Relaxed structures: Pm-3m HfIr3(100) on Fm-3m LaN(100)

1 cell of HfIr3(100) on 1 of LaN(100), with [001] along [011]; the film is strained by −4.7% and −4.7% in the plane and +3.9% along its normal. The learned potential PET-MAD placed the film on the substrate, for up to three pairs of terminations. DFT then relaxed up to 6 Å on each side of the interface, with the rest of the substrate held and the rest of the film rigid, and the same atoms of each slab alone.

The interface (3 Hf, 9 Ir, 9 La and 9 N atoms), relaxed in r2SCAN+rVV10:
30
Lattice="3.7406 0 0 0 3.7406 0 0 0 48" pbc="T T F"
La 0.002 0.002 7.186
N 1.864 1.858 7.279
N 3.737 0.003 9.631
La 1.873 1.87 9.712
La 0 0 12.307
N 1.87 1.87 12.307
N 0 0 14.952
La 1.87 1.87 14.952
La 0 0 17.597
N 1.87 1.87 17.597
N 0 0 20.242
La 1.87 1.87 20.242
La 0 0 22.887
N 1.87 1.87 22.887
N 3.739 0.017 25.55
La 1.871 1.866 25.473
La 0.001 3.736 28.142
N 1.871 1.869 28.326
Hf 1.871 1.868 30.425
Ir 0.001 3.739 31.074
Ir 0.001 1.869 32.965
Ir 1.871 3.739 32.965
Hf 1.871 1.868 35.002
Ir 0.001 3.739 35.075
Ir 0.001 1.869 37.103
Ir 1.872 3.738 37.103
Hf 1.87 1.869 39.113
Ir 0 3.739 39.145
Ir 0 1.866 41.129
Ir 1.871 3.738 41.127

The strained slab of Pm-3m HfIr3(100) alone (3 Hf and 9 Ir atoms), relaxed in r2SCAN+rVV10:
12
Lattice="3.7406 0 0 0 3.7406 0 0 0 24" pbc="T T F"
Hf 1.875 1.869 6.864
Ir 0.005 3.739 6.87
Ir 0.005 1.869 8.923
Ir 1.875 3.739 8.923
Hf 1.875 1.869 10.986
Ir 0.005 3.739 10.987
Ir 0.005 1.869 13.047
Ir 1.876 3.739 13.047
Hf 1.874 1.869 15.056
Ir 0.004 3.74 15.088
Ir 0.004 1.867 17.072
Ir 1.875 3.738 17.071

The interface (3 Hf, 9 Ir, 9 La and 9 N atoms), relaxed in r2SCAN+rVV10:
30
Lattice="3.7406 0 0 0 3.7406 0 0 0 48" pbc="T T F"
La 0.002 0.002 7.248
N 1.864 1.858 7.341
N 3.737 0.003 9.693
La 1.873 1.87 9.774
La 0 0 12.369
N 1.87 1.87 12.369
N 0 0 15.014
La 1.87 1.87 15.014
La 0 0 17.659
N 1.87 1.87 17.659
N 0 0 20.304
La 1.87 1.87 20.304
La 0 0 22.949
N 1.87 1.87 22.949
La 1.869 1.869 25.54
N 0.003 0.005 25.592
La 3.739 3.736 28.093
N 1.87 1.871 28.262
Ir 1.869 1.872 30.363
Ir 0 0.006 30.778
Ir 1.87 0.003 32.675
Hf 3.74 1.875 32.704
Ir 3.74 0.003 34.745
Ir 1.87 1.873 34.74
Ir 1.87 0.004 36.809
Hf 3.739 1.874 36.782
Ir 0.003 0.001 38.835
Ir 1.872 1.874 38.835
Ir 1.872 0 40.821
Hf 0.001 1.872 40.882

The strained slab of Pm-3m HfIr3(100) alone (3 Hf and 9 Ir atoms), relaxed in r2SCAN+rVV10:
12
Lattice="3.7406 0 0 0 3.7406 0 0 0 24" pbc="T T F"
Ir 1.865 1.869 6.841
Ir 3.736 3.74 6.841
Hf 3.736 1.87 8.882
Ir 1.865 3.74 8.869
Ir 1.865 1.87 10.928
Ir 3.735 3.74 10.928
Ir 1.865 0 12.999
Hf 3.735 1.87 12.972
Ir 1.868 1.87 15.025
Ir 3.74 3.738 15.025
Ir 1.867 3.736 17.011
Hf 3.737 1.868 17.072
